Relaxed structures from a DFT study of the etch step (*N)2SiF2 + HF(g) + NH3(g) → (*N)SiF3 + *NH + NH3(g) (HF breaking the Si-N back bond, with NH3 as the proton's relay; once the site has reacted with 1 HF; the site also has a dative bond to *NH2) on β-Si3N4(0001) with 6.0 OH and 6.0 NH per nm²

They can include metastable forms, forms that only their symmetry keeps from distorting, and reference structures, such as a clean host or a free molecule. Many lattices were held, and may come from another functional. Learned potentials proposed many of the starting structures, and made any amorphous part.

A slab (3 F, 40 H, 61 N, 8 O and 45 Si atoms), relaxed in r2SCAN+rVV10 with the first 60 atoms held:
157
Lattice="13.1581 0 0 -6.5791 11.3953 0 0 0 25" pbc="T T F"
H 10.907 0.976 6
H 6.859 1.361 6
H 1.971 1.461 6
H 4.328 4.775 6
H 0.28 5.159 6
H 8.55 5.26 6
H -2.251 8.573 6
H 6.859 8.958 6
H 1.971 9.058 6
H 4.546 1.866 6.36
H -0.657 2.727 6.36
H 9.269 3.005 6.359
H -2.033 5.664 6.36
H 5.922 6.525 6.36
H 2.689 6.803 6.359
H 4.546 9.463 6.36
H -0.657 10.323 6.36
H -3.89 10.602 6.359
N 8.772 0 7.197
Si 10.487 0.212 7.197
Si 7.731 1.379 7.197
Si 1.52 2.207 7.197
N -0.203 2.392 7.197
N 4.609 2.426 7.197
N 8.752 2.779 7.197
N 2.193 3.798 7.197
Si 3.908 4.011 7.197
Si 1.152 5.177 7.197
Si 8.099 6.006 7.197
N -1.97 6.225 7.197
N 6.376 6.191 7.197
N 2.173 6.577 7.197
N -4.386 7.597 7.197
Si -2.672 7.809 7.197
Si 7.731 8.975 7.197
Si 1.52 9.804 7.197
N -0.203 9.989 7.197
N 4.609 10.023 7.197
N -4.406 10.375 7.197
N 4.386 0 8.649
N 10.985 1.02 8.649
N 1.97 1.372 8.649
N 6.783 1.406 8.649
Si 5.059 1.591 8.649
Si -1.152 2.42 8.649
Si 9.251 3.586 8.649
N -2.193 3.799 8.649
N 4.406 4.818 8.649
N 0.203 5.205 8.649
N 8.549 5.171 8.649
Si -1.52 5.389 8.649
Si 5.427 6.218 8.649
Si 2.672 7.384 8.649
N 4.386 7.597 8.649
N -2.173 8.617 8.649
N 1.97 8.969 8.649
N 6.782 9.003 8.649
Si 5.059 9.188 8.649
Si -1.152 10.017 8.649
Si -3.908 11.183 8.649
Si 10.496 0.185 10.088
Si 7.748 1.372 10.093
Si 1.512 2.189 10.141
N -0.22 2.4 10.092
N 4.624 2.426 10.091
N 8.766 2.782 10.097
N 2.186 3.784 10.119
Si 3.9 4.005 10.089
Si 1.161 5.173 10.093
Si 8.088 6.016 10.095
N -1.955 6.213 10.101
N 6.362 6.193 10.095
N 2.17 6.586 10.095
N -4.382 7.602 10.114
Si -2.663 7.803 10.102
Si 7.744 8.995 10.1
Si 1.497 9.797 10.098
N -0.223 9.994 10.101
N 4.623 10.004 10.102
N -4.395 10.399 10.108
N 2.206 11.38 10.113
N 6.82 1.365 11.536
Si 5.109 1.612 11.548
Si -1.203 2.421 11.494
N 4.336 4.864 11.512
N 8.54 5.185 11.539
N 1.927 8.954 11.549
N 6.796 8.995 11.543
N 11.002 0.99 11.554
N 1.908 1.375 11.619
Si 9.219 3.607 11.56
N 0.22 5.173 11.553
Si -1.504 5.392 11.562
Si 5.413 6.208 11.552
Si 2.663 7.389 11.556
N -2.161 8.599 11.552
Si 5.088 9.17 11.559
Si -1.18 10.024 11.563
Si -3.92 11.213 11.59
N 4.388 0.03 11.654
N 10.949 3.803 11.653
N 4.377 7.6 11.659
N 4.788 2.611 12.886
N 6.42 6.173 12.925
N -4.441 10.304 12.939
Si 10.439 0.19 12.978
Si 7.713 1.349 13.022
N -0.198 2.408 12.953
N 8.734 2.722 12.951
Si 3.922 4.054 12.978
Si 1.179 5.113 13.005
Si 8.105 6.007 13.011
N -2.001 6.245 12.972
N 2.177 6.509 12.968
Si -2.691 7.832 13.023
Si 7.726 8.929 13.018
Si 1.511 9.795 13.007
N -0.185 10.014 12.976
N 4.563 10.028 12.967
N 8.777 7.577 13.142
N 2.183 11.369 13.121
Si 1.668 2.116 13.248
N 2.219 3.756 13.163
H -0.399 3.25 13.511
H -0.624 1.701 13.571
H -2.486 5.624 13.623
H 2.949 6.446 13.632
H 4.08 9.39 13.602
H -0.487 10.731 13.639
H 4.785 2.056 13.731
H 9.447 2.752 13.675
H 5.979 6.562 13.751
H -3.88 10.476 13.766
F 2.929 1.236 13.906
H -0.562 5.7 14.189
H 1.853 8.017 14.229
H -1.308 9.001 14.229
H 6.03 9.551 14.225
O 10.989 1.099 14.253
O 4.309 4.913 14.327
O 0.168 5.059 14.295
O 8.621 5.195 14.336
O -2.212 8.661 14.341
O 6.753 8.911 14.331
O 2.044 8.967 14.316
O 6.795 1.246 14.354
H 8.228 4.316 14.42
F 1.052 1.951 14.823
H 6.455 2.046 14.839
H 5.086 4.525 14.789
H 10.823 0.75 15.134
F 5.779 3.195 15.67
H 2.997 2.038 15.831
H 2.979 3.671 15.877
H 4.546 2.941 16.059
N 3.425 2.849 16.286
H 3.232 2.822 17.282

A slab (3 F, 40 H, 61 N, 8 O and 45 Si atoms), relaxed in r2SCAN+rVV10 with the first 60 atoms held:
157
Lattice="13.1581 0 0 -6.5791 11.3953 0 0 0 25" pbc="T T F"
H 10.907 0.976 6
H 6.859 1.361 6
H 1.971 1.461 6
H 4.328 4.775 6
H 0.28 5.159 6
H 8.55 5.26 6
H -2.251 8.573 6
H 6.859 8.958 6
H 1.971 9.058 6
H 4.546 1.866 6.36
H -0.657 2.727 6.36
H 9.269 3.005 6.359
H -2.033 5.664 6.36
H 5.922 6.525 6.36
H 2.689 6.803 6.359
H 4.546 9.463 6.36
H -0.657 10.323 6.36
H -3.89 10.602 6.359
N 8.772 0 7.197
Si 10.487 0.212 7.197
Si 7.731 1.379 7.197
Si 1.52 2.207 7.197
N -0.203 2.392 7.197
N 4.609 2.426 7.197
N 8.752 2.779 7.197
N 2.193 3.798 7.197
Si 3.908 4.011 7.197
Si 1.152 5.177 7.197
Si 8.099 6.006 7.197
N -1.97 6.225 7.197
N 6.376 6.191 7.197
N 2.173 6.577 7.197
N -4.386 7.597 7.197
Si -2.672 7.809 7.197
Si 7.731 8.975 7.197
Si 1.52 9.804 7.197
N -0.203 9.989 7.197
N 4.609 10.023 7.197
N -4.406 10.375 7.197
N 4.386 0 8.649
N 10.985 1.02 8.649
N 1.97 1.372 8.649
N 6.783 1.406 8.649
Si 5.059 1.591 8.649
Si -1.152 2.42 8.649
Si 9.251 3.586 8.649
N -2.193 3.799 8.649
N 4.406 4.818 8.649
N 0.203 5.205 8.649
N 8.549 5.171 8.649
Si -1.52 5.389 8.649
Si 5.427 6.218 8.649
Si 2.672 7.384 8.649
N 4.386 7.597 8.649
N -2.173 8.617 8.649
N 1.97 8.969 8.649
N 6.782 9.003 8.649
Si 5.059 9.188 8.649
Si -1.152 10.017 8.649
Si -3.908 11.183 8.649
Si 10.504 0.181 10.087
Si 7.757 1.37 10.08
Si 1.518 2.196 10.141
N -0.215 2.399 10.085
N 4.627 2.429 10.075
N 8.768 2.781 10.091
Si 1.166 5.17 10.088
Si 8.072 6.016 10.092
N -1.95 6.219 10.096
N 6.346 6.178 10.105
N 2.162 6.588 10.089
N -4.386 7.602 10.115
Si -2.667 7.806 10.101
Si 7.741 8.997 10.102
Si 1.502 9.803 10.092
N -0.218 10 10.095
N 4.628 10.001 10.105
N -4.397 10.404 10.11
N 2.214 11.383 10.108
N 2.197 3.789 10.165
Si 3.924 4.018 10.155
N 6.832 1.367 11.521
Si 5.119 1.615 11.512
Si -1.201 2.428 11.481
Si 9.222 3.611 11.542
N 0.21 5.135 11.54
N 8.558 5.189 11.526
Si -1.515 5.386 11.547
Si 2.652 7.396 11.546
N -2.152 8.604 11.547
N 1.937 8.973 11.541
N 6.798 8.998 11.546
N 4.395 0.035 11.638
N 11.009 0.991 11.553
N 1.912 1.386 11.627
N 10.944 3.802 11.636
N 4.345 4.81 11.63
Si 5.393 6.175 11.584
Si 5.087 9.155 11.561
Si -1.173 10.03 11.555
Si -3.909 11.213 11.589
N 4.368 7.589 11.656
N -0.2 2.459 12.932
N 4.795 2.567 12.856
N 8.749 2.728 12.945
N 6.471 6.208 12.905
N 2.095 6.553 12.941
N -4.436 10.312 12.938
Si 10.452 0.186 12.978
Si 7.726 1.353 12.998
Si 1.135 5.162 12.995
Si 8.139 6.022 12.994
N -2 6.243 12.959
Si -2.671 7.843 13.022
Si 7.733 8.931 13.018
Si 1.519 9.801 13.003
N -0.177 10.028 12.967
N 4.565 10.023 12.969
N -4.356 7.592 13.147
N 2.189 11.38 13.137
Si 1.649 2.023 13.269
Si 4.068 4.045 13.305
H -0.395 3.322 13.459
N 2.202 3.763 13.451
H -0.65 1.778 13.565
H 4.605 1.922 13.613
H 9.506 2.684 13.624
H -2.518 5.631 13.594
H 2.92 6.41 13.553
H 4.082 9.386 13.605
H -0.489 10.734 13.635
H 6.025 6.576 13.736
H -3.912 10.516 13.782
F 2.949 1.234 13.908
O 4.217 5.557 14.085
H -0.646 5.728 14.099
O 10.998 1.113 14.242
H 8.409 4.246 14.231
H 1.882 8.009 14.176
H -1.267 8.994 14.226
H 6.051 9.555 14.244
O 0.099 5.107 14.265
O 8.668 5.179 14.299
O -2.167 8.646 14.344
O 6.769 8.91 14.336
O 2.045 8.963 14.306
O 6.827 1.303 14.364
H 6.23 2.051 14.505
H 2.103 3.852 14.566
F 0.935 1.608 14.726
F 4.344 3.445 14.96
H 4.381 5.379 15.017
H 10.872 0.752 15.125
N 1.907 3.883 16.192
H 1.182 3.201 16.386
H 2.778 3.548 16.588
H 1.645 4.758 16.629

A slab (3 F, 40 H, 61 N, 8 O and 45 Si atoms), relaxed in r2SCAN+rVV10 with the first 60 atoms held:
157
Lattice="13.1581 0 0 -6.5791 11.3953 0 0 0 25" pbc="T T F"
H 10.907 0.976 6
H 6.859 1.361 6
H 1.971 1.461 6
H 4.328 4.775 6
H 0.28 5.159 6
H 8.55 5.26 6
H -2.251 8.573 6
H 6.859 8.958 6
H 1.971 9.058 6
H 4.546 1.866 6.36
H -0.657 2.727 6.36
H 9.269 3.005 6.359
H -2.033 5.664 6.36
H 5.922 6.525 6.36
H 2.689 6.803 6.359
H 4.546 9.463 6.36
H -0.657 10.323 6.36
H -3.89 10.602 6.359
N 8.772 0 7.197
Si 10.487 0.212 7.197
Si 7.731 1.379 7.197
Si 1.52 2.207 7.197
N -0.203 2.392 7.197
N 4.609 2.426 7.197
N 8.752 2.779 7.197
N 2.193 3.798 7.197
Si 3.908 4.011 7.197
Si 1.152 5.177 7.197
Si 8.099 6.006 7.197
N -1.97 6.225 7.197
N 6.376 6.191 7.197
N 2.173 6.577 7.197
N -4.386 7.597 7.197
Si -2.672 7.809 7.197
Si 7.731 8.975 7.197
Si 1.52 9.804 7.197
N -0.203 9.989 7.197
N 4.609 10.023 7.197
N -4.406 10.375 7.197
N 4.386 0 8.649
N 10.985 1.02 8.649
N 1.97 1.372 8.649
N 6.783 1.406 8.649
Si 5.059 1.591 8.649
Si -1.152 2.42 8.649
Si 9.251 3.586 8.649
N -2.193 3.799 8.649
N 4.406 4.818 8.649
N 0.203 5.205 8.649
N 8.549 5.171 8.649
Si -1.52 5.389 8.649
Si 5.427 6.218 8.649
Si 2.672 7.384 8.649
N 4.386 7.597 8.649
N -2.173 8.617 8.649
N 1.97 8.969 8.649
N 6.782 9.003 8.649
Si 5.059 9.188 8.649
Si -1.152 10.017 8.649
Si -3.908 11.183 8.649
N 8.791 0.001 10.119
Si 10.507 0.186 10.098
Si 7.747 1.382 10.087
Si 1.524 2.204 10.122
N -0.218 2.404 10.112
N 4.615 2.418 10.078
N 8.764 2.787 10.091
Si 1.164 5.18 10.088
Si 8.06 6.012 10.096
N -1.967 6.215 10.086
N 6.337 6.171 10.112
N 2.166 6.592 10.09
N 8.768 7.596 10.121
Si -2.671 7.803 10.097
Si 7.738 8.986 10.102
Si 1.509 9.81 10.091
N -0.21 10.001 10.089
N 4.634 10.006 10.11
N -4.38 10.375 10.085
N 2.19 3.794 10.16
Si 3.924 4.01 10.151
N 6.814 1.416 11.531
Si 5.092 1.608 11.526
Si -1.227 2.447 11.502
Si 9.207 3.618 11.543
N 0.194 5.172 11.529
N 8.541 5.19 11.535
Si -1.527 5.402 11.54
Si 2.663 7.41 11.543
N -2.127 8.58 11.541
N 1.945 8.984 11.537
Si -1.156 10.008 11.549
Si -3.871 11.166 11.544
N 4.415 0.015 11.616
N 11.008 1.003 11.572
N 1.932 1.342 11.57
N 10.927 3.819 11.63
N 4.356 4.76 11.631
Si 5.375 6.15 11.602
N 4.378 7.588 11.647
N 6.818 9.028 11.56
Si 5.099 9.159 11.574
N 4.612 2.455 12.907
N 6.464 6.236 12.909
N 2.108 6.582 12.939
N -4.26 10.226 12.891
Si 10.453 0.187 12.994
Si 7.717 1.361 13.002
N 8.745 2.737 12.952
Si 1.127 5.213 12.977
Si 8.125 6.026 13.003
N -2.007 6.242 12.959
Si -2.67 7.841 13.023
Si 7.772 8.952 13.023
Si 1.53 9.804 13.005
N -0.167 10.02 12.962
N 4.554 10.026 12.969
Si 1.349 1.797 13.122
N -0.299 2.59 13.056
N 2.182 11.392 13.144
N -4.353 7.582 13.17
N 2.098 3.753 13.332
Si 3.958 4.002 13.329
H -0.372 3.546 13.421
F 0.418 0.463 13.507
H 2.946 6.393 13.535
H 4.3 1.804 13.622
H 9.517 2.666 13.612
H -2.509 5.626 13.601
H 4.117 9.387 13.634
H -0.48 10.727 13.628
H -0.872 2.027 13.716
H 6.012 6.587 13.745
H -3.713 10.408 13.726
O 4.201 5.512 14.026
H 8.41 4.21 14.169
H -0.614 5.792 14.167
H 1.92 8.021 14.196
H -1.238 8.963 14.229
O 10.931 1.142 14.273
O 6.777 1.33 14.338
H 6.06 1.986 14.318
O 0.12 5.153 14.277
O 8.609 5.154 14.314
O -2.144 8.63 14.347
O 2.056 8.981 14.315
O 6.826 8.995 14.349
H 6.192 9.725 14.292
F 2.31 1.488 14.372
H 2.02 3.73 14.36
H 4.662 5.502 14.914
F 4.049 3.407 14.97
H 10.681 0.829 15.148
H 6.778 5.468 15.904
N 5.814 5.51 16.225
H 5.585 4.603 16.62
H 5.776 6.195 16.972

A slab (3 F, 40 H, 61 N, 8 O and 45 Si atoms), relaxed in r2SCAN+rVV10 with the first 60 atoms held:
157
Lattice="13.1581 0 0 -6.5791 11.3953 0 0 0 25" pbc="T T F"
H 10.907 0.976 6
H 6.859 1.361 6
H 1.971 1.461 6
H 4.328 4.775 6
H 0.28 5.159 6
H 8.55 5.26 6
H -2.251 8.573 6
H 6.859 8.958 6
H 1.971 9.058 6
H 4.546 1.866 6.36
H -0.657 2.727 6.36
H 9.269 3.005 6.359
H -2.033 5.664 6.36
H 5.922 6.525 6.36
H 2.689 6.803 6.359
H 4.546 9.463 6.36
H -0.657 10.323 6.36
H -3.89 10.602 6.359
N 8.772 0 7.197
Si 10.487 0.212 7.197
Si 7.731 1.379 7.197
Si 1.52 2.207 7.197
N -0.203 2.392 7.197
N 4.609 2.426 7.197
N 8.752 2.779 7.197
N 2.193 3.798 7.197
Si 3.908 4.011 7.197
Si 1.152 5.177 7.197
Si 8.099 6.006 7.197
N -1.97 6.225 7.197
N 6.376 6.191 7.197
N 2.173 6.577 7.197
N -4.386 7.597 7.197
Si -2.672 7.809 7.197
Si 7.731 8.975 7.197
Si 1.52 9.804 7.197
N -0.203 9.989 7.197
N 4.609 10.023 7.197
N -4.406 10.375 7.197
N 4.386 0 8.649
N 10.985 1.02 8.649
N 1.97 1.372 8.649
N 6.783 1.406 8.649
Si 5.059 1.591 8.649
Si -1.152 2.42 8.649
Si 9.251 3.586 8.649
N -2.193 3.799 8.649
N 4.406 4.818 8.649
N 0.203 5.205 8.649
N 8.549 5.171 8.649
Si -1.52 5.389 8.649
Si 5.427 6.218 8.649
Si 2.672 7.384 8.649
N 4.386 7.597 8.649
N -2.173 8.617 8.649
N 1.97 8.969 8.649
N 6.782 9.003 8.649
Si 5.059 9.188 8.649
Si -1.152 10.017 8.649
Si -3.908 11.183 8.649
N -4.325 10.293 10.049
N 8.782 0.023 10.12
Si 10.5 0.201 10.1
Si 7.742 1.407 10.096
Si 1.507 2.192 10.126
N -0.221 2.406 10.101
N 4.592 2.413 10.079
N 8.778 2.803 10.107
Si 1.159 5.188 10.118
Si 8.065 5.999 10.094
N -1.961 6.214 10.1
N 6.346 6.178 10.105
N 2.171 6.597 10.096
N 8.763 7.583 10.125
Si -2.676 7.799 10.092
Si 7.728 8.959 10.092
Si 1.519 9.827 10.083
N -0.203 10.005 10.081
N 4.618 10.017 10.097
N 2.179 3.779 10.179
Si 3.912 4.019 10.162
Si -3.801 11.117 11.446
N 1.85 1.17 11.504
N 6.798 1.461 11.538
Si 5.076 1.644 11.545
Si -1.177 2.422 11.528
N 8.586 5.21 11.535
Si 2.667 7.442 11.541
N -2.164 8.632 11.531
N 1.945 9.015 11.531
Si -1.124 10.016 11.541
N 4.438 0.014 11.624
N 11.011 1.004 11.571
Si 9.249 3.63 11.564
N 4.358 4.783 11.627
N 0.218 5.253 11.579
Si -1.498 5.411 11.571
Si 5.379 6.161 11.592
N 4.384 7.602 11.621
N 6.796 9.091 11.55
Si 5.06 9.179 11.566
N -2.174 3.808 11.698
H 0.734 3.113 12.849
N -0.011 2.361 12.893
N 4.527 2.474 12.908
N 6.499 6.296 12.868
Si 10.439 0.222 13.01
Si 1.136 0.906 13.042
Si 7.704 1.41 13.011
N 8.743 2.781 12.975
Si 8.154 6.09 12.974
N -2.028 6.284 12.959
N 2.135 6.705 12.982
Si -2.66 7.876 13.011
Si 7.7 8.981 13.023
Si 1.537 9.842 13.004
N -0.164 10.038 12.961
N 4.462 10.015 12.955
N -4.46 10.483 12.956
N 8.741 0.044 13.144
Si 1.122 5.351 13.078
N -4.349 7.686 13.125
N 2.124 4 13.367
Si 3.896 4.053 13.361
H 2.979 6.465 13.544
F 13.075 0.031 13.586
H 4.167 1.826 13.604
H 9.529 2.667 13.615
H -2.492 5.671 13.631
H 3.969 9.379 13.581
H -0.473 10.767 13.606
H 6.025 6.544 13.727
H -3.741 10.446 13.684
H -0.527 2.489 13.767
O 4.314 5.536 14.036
H 8.466 4.306 14.17
H -0.645 5.922 14.245
H 1.949 8.07 14.172
H -1.28 9.056 14.23
O 10.893 1.218 14.259
F 1.957 1.347 14.335
O 6.729 1.379 14.321
H 5.985 2.005 14.255
H 1.931 3.642 14.302
O 8.647 5.256 14.304
O -2.2 8.746 14.31
O 2.047 9.037 14.327
H 6.033 9.528 14.328
O 0.111 5.325 14.361
O 6.785 8.92 14.36
H 4.72 5.493 14.945
F 3.972 3.409 14.984
H 10.498 0.995 15.108
H 6.805 5.409 16.038
N 5.825 5.365 16.306
H 5.599 4.397 16.514
H 5.718 5.899 17.161

A slab (3 F, 40 H, 61 N, 8 O and 45 Si atoms), relaxed in r2SCAN+rVV10 with the first 60 atoms held:
157
Lattice="13.1581 0 0 -6.5791 11.3953 0 0 0 25" pbc="T T F"
H 10.907 0.976 6
H 6.859 1.361 6
H 1.971 1.461 6
H 4.328 4.775 6
H 0.28 5.159 6
H 8.55 5.26 6
H -2.251 8.573 6
H 6.859 8.958 6
H 1.971 9.058 6
H 4.546 1.866 6.36
H -0.657 2.727 6.36
H 9.269 3.005 6.359
H -2.033 5.664 6.36
H 5.922 6.525 6.36
H 2.689 6.803 6.359
H 4.546 9.463 6.36
H -0.657 10.323 6.36
H -3.89 10.602 6.359
N 8.772 0 7.197
Si 10.487 0.212 7.197
Si 7.731 1.379 7.197
Si 1.52 2.207 7.197
N -0.203 2.392 7.197
N 4.609 2.426 7.197
N 8.752 2.779 7.197
N 2.193 3.798 7.197
Si 3.908 4.011 7.197
Si 1.152 5.177 7.197
Si 8.099 6.006 7.197
N -1.97 6.225 7.197
N 6.376 6.191 7.197
N 2.173 6.577 7.197
N -4.386 7.597 7.197
Si -2.672 7.809 7.197
Si 7.731 8.975 7.197
Si 1.52 9.804 7.197
N -0.203 9.989 7.197
N 4.609 10.023 7.197
N -4.406 10.375 7.197
N 4.386 0 8.649
N 10.985 1.02 8.649
N 1.97 1.372 8.649
N 6.783 1.406 8.649
Si 5.059 1.591 8.649
Si -1.152 2.42 8.649
Si 9.251 3.586 8.649
N -2.193 3.799 8.649
N 4.406 4.818 8.649
N 0.203 5.205 8.649
N 8.549 5.171 8.649
Si -1.52 5.389 8.649
Si 5.427 6.218 8.649
Si 2.672 7.384 8.649
N 4.386 7.597 8.649
N -2.173 8.617 8.649
N 1.97 8.969 8.649
N 6.782 9.003 8.649
Si 5.059 9.188 8.649
Si -1.152 10.017 8.649
Si -3.908 11.183 8.649
N -4.342 10.297 10.045
N 8.774 0.023 10.117
Si 10.492 0.198 10.098
Si 7.738 1.412 10.103
Si 1.501 2.184 10.129
N -0.223 2.411 10.099
N 4.597 2.415 10.086
N 8.773 2.808 10.106
Si 3.904 4.003 10.116
Si 1.157 5.191 10.119
Si 8.083 6.002 10.094
N -1.954 6.214 10.104
N 6.354 6.183 10.104
N 2.182 6.594 10.103
N 8.762 7.584 10.107
Si -2.676 7.802 10.105
Si 7.727 8.959 10.096
Si 1.512 9.826 10.087
N -0.205 9.985 10.08
N 4.617 10.014 10.097
N 2.181 3.78 10.18
Si -3.813 11.112 11.446
N 1.849 1.181 11.504
N 6.788 1.471 11.545
Si 5.068 1.582 11.538
Si -1.195 2.416 11.519
N 8.571 5.217 11.54
Si 2.671 7.46 11.541
N 1.954 9.021 11.538
Si -1.132 9.987 11.545
N -2.15 11.379 11.547
N 11.004 0.998 11.565
Si 9.239 3.636 11.569
N 4.377 4.801 11.588
N 0.23 5.249 11.59
Si -1.5 5.412 11.582
Si 5.413 6.202 11.574
N 4.391 7.605 11.63
N -2.186 8.619 11.553
N 6.802 9.083 11.561
Si 5.072 9.194 11.575
N -2.179 3.809 11.686
H 0.662 3.097 12.825
N -0.04 2.336 12.884
N 4.445 2.373 12.911
N 6.445 6.218 12.917
N -0.164 10.038 12.926
Si 10.428 0.226 13.01
Si 1.133 0.863 13.043
Si 7.694 1.404 13.024
N 8.737 2.773 12.96
Si 8.132 6.094 12.991
N -2.025 6.261 12.975
N 2.171 6.672 12.973
Si 7.729 9.016 13.042
Si 1.506 9.853 13.012
N 4.456 10.021 12.952
N -4.469 10.536 12.972
N 8.739 0.044 13.143
Si 3.908 3.988 13.051
Si 1.144 5.327 13.079
N -4.364 7.684 13.088
Si -2.647 7.862 13.062
N 2.189 3.991 13.333
F 13.05 0.034 13.619
H 4.042 1.702 13.566
H 9.5 2.703 13.631
H -2.493 5.643 13.639
H 2.935 6.602 13.642
H 3.985 9.384 13.592
H -0.648 10.453 13.725
H -3.682 10.66 13.723
H -0.559 2.447 13.759
H 5.972 6.309 13.811
H 2.019 3.534 14.226
O 10.886 1.221 14.26
F 1.889 1.415 14.344
H 5.956 1.964 14.269
H 8.393 4.344 14.258
O 8.652 5.279 14.311
H -0.603 5.885 14.276
O 6.761 1.427 14.353
O 4.576 4.687 14.375
O 0.162 5.291 14.375
H 1.751 8.158 14.379
O -2.108 8.561 14.396
O 6.804 8.927 14.37
O 2.039 9.081 14.355
H 6.095 9.581 14.39
H -2.266 9.534 14.593
F -2.512 11.039 14.558
H 10.479 0.998 15.103
H 4.589 4.015 15.099
H 4.214 1.358 15.683
N 4.377 2.283 16.1
H 5.216 2.177 16.663
H 3.616 2.423 16.758

A slab (3 F, 40 H, 61 N, 8 O and 45 Si atoms), relaxed in r2SCAN+rVV10 with the first 60 atoms held:
157
Lattice="13.1581 0 0 -6.5791 11.3953 0 0 0 25" pbc="T T F"
H 10.907 0.976 6
H 6.859 1.361 6
H 1.971 1.461 6
H 4.328 4.775 6
H 0.28 5.159 6
H 8.55 5.26 6
H -2.251 8.573 6
H 6.859 8.958 6
H 1.971 9.058 6
H 4.546 1.866 6.36
H -0.657 2.727 6.36
H 9.269 3.005 6.359
H -2.033 5.664 6.36
H 5.922 6.525 6.36
H 2.689 6.803 6.359
H 4.546 9.463 6.36
H -0.657 10.323 6.36
H -3.89 10.602 6.359
N 8.772 0 7.197
Si 10.487 0.212 7.197
Si 7.731 1.379 7.197
Si 1.52 2.207 7.197
N -0.203 2.392 7.197
N 4.609 2.426 7.197
N 8.752 2.779 7.197
N 2.193 3.798 7.197
Si 3.908 4.011 7.197
Si 1.152 5.177 7.197
Si 8.099 6.006 7.197
N -1.97 6.225 7.197
N 6.376 6.191 7.197
N 2.173 6.577 7.197
N -4.386 7.597 7.197
Si -2.672 7.809 7.197
Si 7.731 8.975 7.197
Si 1.52 9.804 7.197
N -0.203 9.989 7.197
N 4.609 10.023 7.197
N -4.406 10.375 7.197
N 4.386 0 8.649
N 10.985 1.02 8.649
N 1.97 1.372 8.649
N 6.783 1.406 8.649
Si 5.059 1.591 8.649
Si -1.152 2.42 8.649
Si 9.251 3.586 8.649
N -2.193 3.799 8.649
N 4.406 4.818 8.649
N 0.203 5.205 8.649
N 8.549 5.171 8.649
Si -1.52 5.389 8.649
Si 5.427 6.218 8.649
Si 2.672 7.384 8.649
N 4.386 7.597 8.649
N -2.173 8.617 8.649
N 1.97 8.969 8.649
N 6.782 9.003 8.649
Si 5.059 9.188 8.649
Si -1.152 10.017 8.649
Si -3.908 11.183 8.649
N 8.753 0.013 10.105
Si 10.47 0.207 10.091
Si 7.733 1.412 10.103
N -0.222 2.394 10.112
N 4.6 2.417 10.089
N 8.761 2.811 10.108
Si 3.898 4.008 10.108
Si 1.159 5.187 10.114
Si 8.09 5.997 10.094
N -1.948 6.21 10.107
N 6.365 6.184 10.094
N 2.179 6.595 10.102
N 8.782 7.577 10.102
Si -2.665 7.793 10.092
Si 7.735 8.944 10.089
Si 1.504 9.82 10.086
N -0.216 9.991 10.088
N 4.619 10.027 10.097
N -4.35 10.309 10.062
Si 1.519 2.171 10.155
N 2.181 3.787 10.163
N 10.854 1.074 11.534
N 1.969 1.273 11.543
N 6.78 1.475 11.548
Si 5.058 1.605 11.55
Si -1.211 2.393 11.524
N 8.581 5.205 11.541
Si 2.671 7.451 11.541
N -2.169 8.609 11.541
N 6.788 8.923 11.527
N 1.93 9.005 11.541
Si -3.832 11.165 11.452
Si 9.248 3.619 11.576
N 4.385 4.833 11.557
N 0.234 5.254 11.591
Si -1.493 5.405 11.582
Si 5.423 6.23 11.558
N 4.382 7.616 11.629
Si 5.074 9.203 11.569
Si -1.136 9.991 11.552
N -2.152 11.382 11.638
N -2.175 3.811 11.699
F 13.079 0.009 12.085
H 0.699 3.053 12.741
N -0.044 2.351 12.904
N 6.446 6.211 12.913
N 4.473 10.055 12.935
Si 10.407 0.242 12.993
Si 1.01 0.784 13.048
Si 7.687 1.41 13.028
N 4.493 2.432 12.953
N 8.731 2.775 12.99
Si 3.928 4.059 13.027
Si 8.124 6.056 12.993
N -2.007 6.272 12.986
N 2.184 6.657 12.983
Si -2.68 7.853 13.016
Si 7.678 8.943 13.002
Si 1.53 9.842 13.016
N -0.175 10.014 12.972
N -4.53 10.478 12.951
N 8.712 0.045 13.146
Si 1.152 5.307 13.076
N -4.371 7.648 13.106
N 2.218 3.995 13.303
H 3.792 1.839 13.401
H -2.506 5.655 13.631
H 2.98 6.533 13.609
H 4.098 9.431 13.646
H -0.482 10.753 13.607
H 9.495 2.689 13.661
H -3.821 10.448 13.689
H -0.517 2.63 13.763
H 5.948 6.187 13.799
F 2.148 1.398 14.129
H 5.848 1.933 14.062
H 2.021 3.407 14.106
H -0.622 5.81 14.249
H 1.882 8.083 14.242
H -1.329 9.062 14.231
O 10.889 1.159 14.268
O 6.649 1.4 14.291
H 8.427 4.31 14.26
O 4.551 4.857 14.314
O 8.652 5.255 14.317
O -2.248 8.748 14.308
O 6.777 8.944 14.345
O 2.035 9.039 14.344
F 0.168 0.277 14.438
O 0.165 5.248 14.37
H 6.334 9.786 14.514
H 11.74 0.863 14.634
H 4.391 4.318 15.14
H 3.432 2.295 16.004
N 4.088 3.005 16.32
H 4.972 2.529 16.48
H 3.758 3.325 17.224
